Relaxed structures: Fm-3m NdTe(100) on Fm-3m TbTe(100)

1 cell of NdTe(100) on 1 of TbTe(100), with [01-1] along [011]; the film is strained by −3.0% and −3.0% in the plane and +0.6% along its normal. The learned potential PET-MAD placed the film on the substrate, for up to three pairs of terminations. DFT then relaxed up to 6 Å on each side of the interface, with the rest of the substrate held and the rest of the film rigid, and the same atoms of each slab alone.

The interface (4 Nd, 4 Tb and 8 Te atoms), relaxed in r2SCAN+rVV10:
16
Lattice="4.3454 0 0 0 4.3454 0 0 0 35.84" pbc="T T F"
Te 0.015 4.304 6.506
Tb 2.187 2.132 7.133
Tb 0.017 4.301 9.615
Te 2.191 2.13 10.071
Te 0.018 4.303 12.801
Tb 2.192 2.13 13.198
Tb 0.021 4.301 15.839
Te 2.194 2.128 16.24
Te 0.024 4.299 19.012
Nd 2.197 2.127 19.552
Nd 0.028 4.296 22.203
Te 2.2 2.123 22.669
Te 0.031 4.294 25.562
Nd 2.202 2.121 25.817
Nd 0.027 4.298 28.67
Te 2.199 2.124 29.24

The strained slab of Fm-3m NdTe(100) alone (4 Nd and 4 Te atoms), relaxed in r2SCAN+rVV10:
8
Lattice="4.3454 0 0 0 4.3454 0 0 0 24" pbc="T T F"
Te 0.068 4.273 6.744
Nd 2.241 2.1 7.517
Nd 0.067 4.273 9.984
Te 2.24 2.1 10.631
Te 0.069 4.272 13.521
Nd 2.24 2.099 13.776
Nd 0.066 4.276 16.63
Te 2.238 2.102 17.2
